Relaxed structures from a DFT study of SiF2CH3 adsorbed on Si-terminated tetragonal MoSi2(112)

They can include metastable forms and reference structures, such as a clean host or a free molecule. Learned potentials proposed many of the starting structures, and made any amorphous part.

A slab (CF2H3Mo24Si61), relaxed in rev-vdW-DF2 with the first 48 atoms held:
91
Lattice="12.8556 0 0 -3.222 9.6417 0 0 0 25" pbc="T T F"
Si 3.178 3.18 6
Si 9.606 3.18 6
Si -0.039 6.394 6
Si 6.389 6.394 6
Si 3.172 9.608 6
Si 9.6 9.608 6
Si 5.609 2.397 6.673
Si 12.036 2.397 6.673
Si 2.392 5.611 6.673
Si 8.82 5.611 6.673
Si -0.825 8.825 6.673
Si 5.603 8.825 6.673
Mo 1.581 1.583 7.321
Mo 8.009 1.583 7.321
Mo 4.793 4.797 7.321
Mo 11.22 4.797 7.321
Mo 1.576 8.011 7.321
Mo 8.004 8.011 7.321
Si 3.982 0.769 7.968
Si 10.41 0.769 7.968
Si 0.765 3.983 7.968
Si 7.193 3.983 7.968
Si 3.977 7.197 7.968
Si 10.404 7.197 7.968
Si 3.196 3.199 8.641
Si 9.624 3.199 8.641
Si -0.02 6.413 8.641
Si 6.407 6.413 8.641
Si 3.191 9.627 8.641
Si 9.619 9.627 8.641
Mo 5.597 2.385 9.289
Mo 12.024 2.385 9.289
Mo 2.38 5.599 9.289
Mo 8.808 5.599 9.289
Mo -0.836 8.813 9.289
Mo 5.591 8.813 9.289
Si 1.57 1.571 9.937
Si 7.997 1.571 9.937
Si 4.781 4.785 9.937
Si 11.209 4.785 9.937
Si 1.564 7.999 9.937
Si 7.992 7.999 9.937
Si 4 0.787 10.609
Si 10.428 0.787 10.609
Si 0.784 4.001 10.609
Si 7.212 4.001 10.609
Si 3.995 7.215 10.609
Si 10.423 7.215 10.609
Mo 3.191 3.192 11.264
Mo 9.615 3.189 11.263
Mo -0.026 6.404 11.265
Mo 6.409 6.401 11.256
Mo 3.18 9.623 11.26
Mo 9.613 9.618 11.261
Si 5.604 2.405 11.847
Si 12.033 2.403 11.848
Si 8.816 5.619 11.847
Si -0.824 8.831 11.847
Si 5.608 8.83 11.844
Si 2.397 5.612 11.865
Si 1.592 1.568 12.727
Si 8.016 1.567 12.723
Si 4.793 4.801 12.746
Si 11.23 4.784 12.729
Si 1.595 7.992 12.737
Si 8.013 7.997 12.732
Mo 4.018 7.228 13.14
Mo 4.023 0.811 13.176
Mo 10.45 0.806 13.173
Mo 0.799 4.014 13.163
Mo 7.23 4.018 13.169
Mo -2.406 7.234 13.168
Si 9.643 3.144 13.862
Si 3.193 3.168 13.851
Si 0.02 6.347 13.863
Si 6.423 6.363 13.861
Si 3.212 9.558 13.864
Si 9.641 9.572 13.859
Si -0.593 2.298 14.316
Si 5.825 2.291 14.314
Si 9.034 5.511 14.316
Si -0.6 8.718 14.314
Si 5.766 8.735 14.307
Si 2.607 5.508 14.453
Si 2.568 5.535 16.803
F 4.067 5.836 17.322
F 1.681 6.796 17.285
H 2.557 3.134 17.381
H 0.905 3.8 17.364
C 1.945 4.007 17.655
H 1.99 4.138 18.747

A slab (CF2H3Mo24Si61), relaxed in rev-vdW-DF2 with the first 48 atoms held:
91
Lattice="12.8556 0 0 -3.222 9.6417 0 0 0 25" pbc="T T F"
Si 3.178 3.18 6
Si 9.606 3.18 6
Si -0.039 6.394 6
Si 6.389 6.394 6
Si 3.172 9.608 6
Si 9.6 9.608 6
Si 5.609 2.397 6.673
Si 12.036 2.397 6.673
Si 2.392 5.611 6.673
Si 8.82 5.611 6.673
Si -0.825 8.825 6.673
Si 5.603 8.825 6.673
Mo 1.581 1.583 7.321
Mo 8.009 1.583 7.321
Mo 4.793 4.797 7.321
Mo 11.22 4.797 7.321
Mo 1.576 8.011 7.321
Mo 8.004 8.011 7.321
Si 3.982 0.769 7.968
Si 10.41 0.769 7.968
Si 0.765 3.983 7.968
Si 7.193 3.983 7.968
Si 3.977 7.197 7.968
Si 10.404 7.197 7.968
Si 3.196 3.199 8.641
Si 9.624 3.199 8.641
Si -0.02 6.413 8.641
Si 6.407 6.413 8.641
Si 3.191 9.627 8.641
Si 9.619 9.627 8.641
Mo 5.597 2.385 9.289
Mo 12.024 2.385 9.289
Mo 2.38 5.599 9.289
Mo 8.808 5.599 9.289
Mo -0.836 8.813 9.289
Mo 5.591 8.813 9.289
Si 1.57 1.571 9.937
Si 7.997 1.571 9.937
Si 4.781 4.785 9.937
Si 11.209 4.785 9.937
Si 1.564 7.999 9.937
Si 7.992 7.999 9.937
Si 4 0.787 10.609
Si 10.428 0.787 10.609
Si 0.784 4.001 10.609
Si 7.212 4.001 10.609
Si 3.995 7.215 10.609
Si 10.423 7.215 10.609
Mo 3.19 3.19 11.261
Mo 9.613 3.195 11.26
Mo -0.03 6.403 11.263
Mo 6.402 6.406 11.264
Mo 3.185 9.618 11.264
Mo 9.621 9.615 11.256
Si 5.609 2.404 11.847
Si 12.041 2.402 11.844
Si 2.388 5.617 11.848
Si 8.815 5.619 11.847
Si -0.828 8.832 11.847
Si 5.608 8.826 11.865
Si 1.59 1.57 12.732
Si 8.028 1.564 12.738
Si 4.803 4.782 12.727
Si 11.228 4.781 12.723
Si 1.585 7.998 12.729
Si 8.005 8.014 12.747
Mo 10.451 0.8 13.14
Mo 4.027 0.806 13.168
Mo 0.805 4.02 13.173
Mo 7.234 4.025 13.176
Mo -2.414 7.232 13.169
Mo 4.01 7.228 13.162
Si 3.218 3.145 13.859
Si 9.645 3.13 13.865
Si -0.002 6.359 13.862
Si 6.404 6.383 13.853
Si 3.231 9.561 13.862
Si 9.634 9.577 13.861
Si -0.657 2.308 14.307
Si 5.831 2.292 14.315
Si 2.617 5.513 14.316
Si 9.037 5.503 14.314
Si -0.611 8.726 14.316
Si 5.816 8.723 14.453
Si 5.75 8.788 16.802
F 8.2 0.492 17.248
F 7.263 8.958 17.337
H 5.499 6.409 17.419
H 3.921 7.233 17.372
C 4.973 7.342 17.67
H 5.019 7.487 18.76

A slab (CF2H3Mo24Si61), relaxed in rev-vdW-DF2 with the first 48 atoms held:
91
Lattice="12.8556 0 0 -3.222 9.6417 0 0 0 25" pbc="T T F"
Si 3.178 3.18 6
Si 9.606 3.18 6
Si -0.039 6.394 6
Si 6.389 6.394 6
Si 3.172 9.608 6
Si 9.6 9.608 6
Si 5.609 2.397 6.673
Si 12.036 2.397 6.673
Si 2.392 5.611 6.673
Si 8.82 5.611 6.673
Si -0.825 8.825 6.673
Si 5.603 8.825 6.673
Mo 1.581 1.583 7.321
Mo 8.009 1.583 7.321
Mo 4.793 4.797 7.321
Mo 11.22 4.797 7.321
Mo 1.576 8.011 7.321
Mo 8.004 8.011 7.321
Si 3.982 0.769 7.968
Si 10.41 0.769 7.968
Si 0.765 3.983 7.968
Si 7.193 3.983 7.968
Si 3.977 7.197 7.968
Si 10.404 7.197 7.968
Si 3.196 3.199 8.641
Si 9.624 3.199 8.641
Si -0.02 6.413 8.641
Si 6.407 6.413 8.641
Si 3.191 9.627 8.641
Si 9.619 9.627 8.641
Mo 5.597 2.385 9.289
Mo 12.024 2.385 9.289
Mo 2.38 5.599 9.289
Mo 8.808 5.599 9.289
Mo -0.836 8.813 9.289
Mo 5.591 8.813 9.289
Si 1.57 1.571 9.937
Si 7.997 1.571 9.937
Si 4.781 4.785 9.937
Si 11.209 4.785 9.937
Si 1.564 7.999 9.937
Si 7.992 7.999 9.937
Si 4 0.787 10.609
Si 10.428 0.787 10.609
Si 0.784 4.001 10.609
Si 7.212 4.001 10.609
Si 3.995 7.215 10.609
Si 10.423 7.215 10.609
Mo 3.191 3.192 11.264
Mo 9.615 3.19 11.263
Mo -0.027 6.404 11.264
Mo 6.409 6.401 11.256
Mo 3.18 9.623 11.26
Mo 9.613 9.618 11.261
Si 5.604 2.405 11.847
Si 12.033 2.403 11.848
Si 8.816 5.619 11.847
Si -0.822 8.829 11.847
Si 5.608 8.83 11.844
Si 2.396 5.614 11.865
Si 1.591 1.569 12.727
Si 8.017 1.568 12.723
Si 4.791 4.8 12.748
Si 11.229 4.784 12.73
Si 1.594 7.992 12.742
Si 8.013 7.998 12.731
Mo 4.018 7.228 13.14
Mo 4.023 0.81 13.176
Mo 10.45 0.806 13.174
Mo 0.799 4.014 13.162
Mo 7.229 4.019 13.169
Mo -2.407 7.234 13.168
Si 9.642 3.146 13.862
Si 3.193 3.166 13.855
Si 0.02 6.353 13.858
Si 6.422 6.362 13.86
Si 3.213 9.561 13.863
Si 9.638 9.577 13.858
Si -0.598 2.306 14.317
Si 5.819 2.295 14.315
Si 9.031 5.513 14.316
Si -0.627 8.737 14.316
Si 5.769 8.733 14.308
Si 2.606 5.501 14.45
Si 2.576 5.694 16.794
H 1.852 8.048 16.973
F 4.104 5.873 17.285
H 0.497 6.933 17.286
F 2.069 4.32 17.467
C 1.569 7.104 17.463
H 1.732 7.208 18.547

A slab (CF2H3Mo24Si61), relaxed in rev-vdW-DF2 with the first 48 atoms held:
91
Lattice="12.8556 0 0 -3.222 9.6417 0 0 0 25" pbc="T T F"
Si 3.178 3.18 6
Si 9.606 3.18 6
Si -0.039 6.394 6
Si 6.389 6.394 6
Si 3.172 9.608 6
Si 9.6 9.608 6
Si 5.609 2.397 6.673
Si 12.036 2.397 6.673
Si 2.392 5.611 6.673
Si 8.82 5.611 6.673
Si -0.825 8.825 6.673
Si 5.603 8.825 6.673
Mo 1.581 1.583 7.321
Mo 8.009 1.583 7.321
Mo 4.793 4.797 7.321
Mo 11.22 4.797 7.321
Mo 1.576 8.011 7.321
Mo 8.004 8.011 7.321
Si 3.982 0.769 7.968
Si 10.41 0.769 7.968
Si 0.765 3.983 7.968
Si 7.193 3.983 7.968
Si 3.977 7.197 7.968
Si 10.404 7.197 7.968
Si 3.196 3.199 8.641
Si 9.624 3.199 8.641
Si -0.02 6.413 8.641
Si 6.407 6.413 8.641
Si 3.191 9.627 8.641
Si 9.619 9.627 8.641
Mo 5.597 2.385 9.289
Mo 12.024 2.385 9.289
Mo 2.38 5.599 9.289
Mo 8.808 5.599 9.289
Mo -0.836 8.813 9.289
Mo 5.591 8.813 9.289
Si 1.57 1.571 9.937
Si 7.997 1.571 9.937
Si 4.781 4.785 9.937
Si 11.209 4.785 9.937
Si 1.564 7.999 9.937
Si 7.992 7.999 9.937
Si 4 0.787 10.609
Si 10.428 0.787 10.609
Si 0.784 4.001 10.609
Si 7.212 4.001 10.609
Si 3.995 7.215 10.609
Si 10.423 7.215 10.609
Mo 3.19 3.19 11.261
Mo 9.613 3.196 11.26
Mo -0.03 6.403 11.263
Mo 6.402 6.406 11.264
Mo 3.185 9.618 11.265
Mo 9.621 9.615 11.256
Si 5.609 2.404 11.847
Si 12.041 2.402 11.844
Si 2.388 5.617 11.848
Si 8.816 5.619 11.847
Si -0.828 8.832 11.847
Si 5.608 8.827 11.865
Si 1.59 1.57 12.733
Si 8.028 1.564 12.738
Si 4.803 4.783 12.727
Si 11.227 4.781 12.723
Si 1.585 7.998 12.729
Si 8.004 8.014 12.747
Mo 10.452 0.801 13.14
Mo 4.027 0.806 13.168
Mo 0.806 4.02 13.173
Mo 7.234 4.025 13.176
Mo -2.415 7.232 13.169
Mo 4.01 7.229 13.163
Si 3.218 3.146 13.859
Si 9.645 3.131 13.865
Si -0.002 6.359 13.862
Si 6.404 6.383 13.853
Si 3.231 9.562 13.862
Si 9.634 9.577 13.861
Si -0.658 2.309 14.307
Si 5.829 2.293 14.315
Si 2.616 5.513 14.316
Si 9.035 5.505 14.314
Si -0.611 8.726 14.316
Si 5.815 8.724 14.452
Si 5.762 8.799 16.801
F 8.242 0.52 17.246
F 7.281 8.941 17.327
H 5.464 6.428 17.427
H 3.905 7.287 17.392
C 4.962 7.373 17.681
H 5.022 7.521 18.77

A slab (CF2H3Mo24Si61), relaxed in rev-vdW-DF2 with the first 48 atoms held:
91
Lattice="12.8556 0 0 -3.222 9.6417 0 0 0 25" pbc="T T F"
Si 3.178 3.18 6
Si 9.606 3.18 6
Si -0.039 6.394 6
Si 6.389 6.394 6
Si 3.172 9.608 6
Si 9.6 9.608 6
Si 5.609 2.397 6.673
Si 12.036 2.397 6.673
Si 2.392 5.611 6.673
Si 8.82 5.611 6.673
Si -0.825 8.825 6.673
Si 5.603 8.825 6.673
Mo 1.581 1.583 7.321
Mo 8.009 1.583 7.321
Mo 4.793 4.797 7.321
Mo 11.22 4.797 7.321
Mo 1.576 8.011 7.321
Mo 8.004 8.011 7.321
Si 3.982 0.769 7.968
Si 10.41 0.769 7.968
Si 0.765 3.983 7.968
Si 7.193 3.983 7.968
Si 3.977 7.197 7.968
Si 10.404 7.197 7.968
Si 3.196 3.199 8.641
Si 9.624 3.199 8.641
Si -0.02 6.413 8.641
Si 6.407 6.413 8.641
Si 3.191 9.627 8.641
Si 9.619 9.627 8.641
Mo 5.597 2.385 9.289
Mo 12.024 2.385 9.289
Mo 2.38 5.599 9.289
Mo 8.808 5.599 9.289
Mo -0.836 8.813 9.289
Mo 5.591 8.813 9.289
Si 1.57 1.571 9.937
Si 7.997 1.571 9.937
Si 4.781 4.785 9.937
Si 11.209 4.785 9.937
Si 1.564 7.999 9.937
Si 7.992 7.999 9.937
Si 4 0.787 10.609
Si 10.428 0.787 10.609
Si 0.784 4.001 10.609
Si 7.212 4.001 10.609
Si 3.995 7.215 10.609
Si 10.423 7.215 10.609
Mo 3.187 3.189 11.264
Mo 9.618 3.192 11.264
Mo -0.018 6.401 11.256
Mo 6.401 6.404 11.263
Mo 3.185 9.618 11.261
Mo 9.608 9.623 11.26
Si 5.605 2.403 11.848
Si 12.032 2.405 11.846
Si 2.388 5.619 11.847
Si -0.82 8.83 11.844
Si 5.606 8.83 11.847
Si 8.823 5.614 11.865
Si 1.589 1.568 12.724
Si 8.019 1.57 12.726
Si 4.801 4.785 12.731
Si 11.22 4.8 12.747
Si 1.585 7.998 12.731
Si 8.022 7.992 12.742
Mo -2.409 7.228 13.14
Mo 4.023 0.806 13.173
Mo 10.45 0.81 13.175
Mo 0.802 4.018 13.168
Mo 7.227 4.015 13.162
Mo 4.021 7.234 13.168
Si 3.215 3.146 13.863
Si 9.621 3.165 13.855
Si -0.005 6.363 13.86
Si 6.448 6.354 13.858
Si 3.211 9.577 13.858
Si 9.641 9.562 13.863
Si -0.61 2.297 14.315
Si 5.829 2.307 14.318
Si 2.603 5.514 14.316
Si -0.659 8.734 14.308
Si 5.8 8.738 14.316
Si 9.035 5.499 14.449
Si 9.007 5.714 16.79
H 8.369 8.096 16.921
F 10.54 5.837 17.284
H 6.977 7.036 17.27
C 8.056 7.174 17.435
F 8.441 4.372 17.482
H 8.232 7.297 18.515
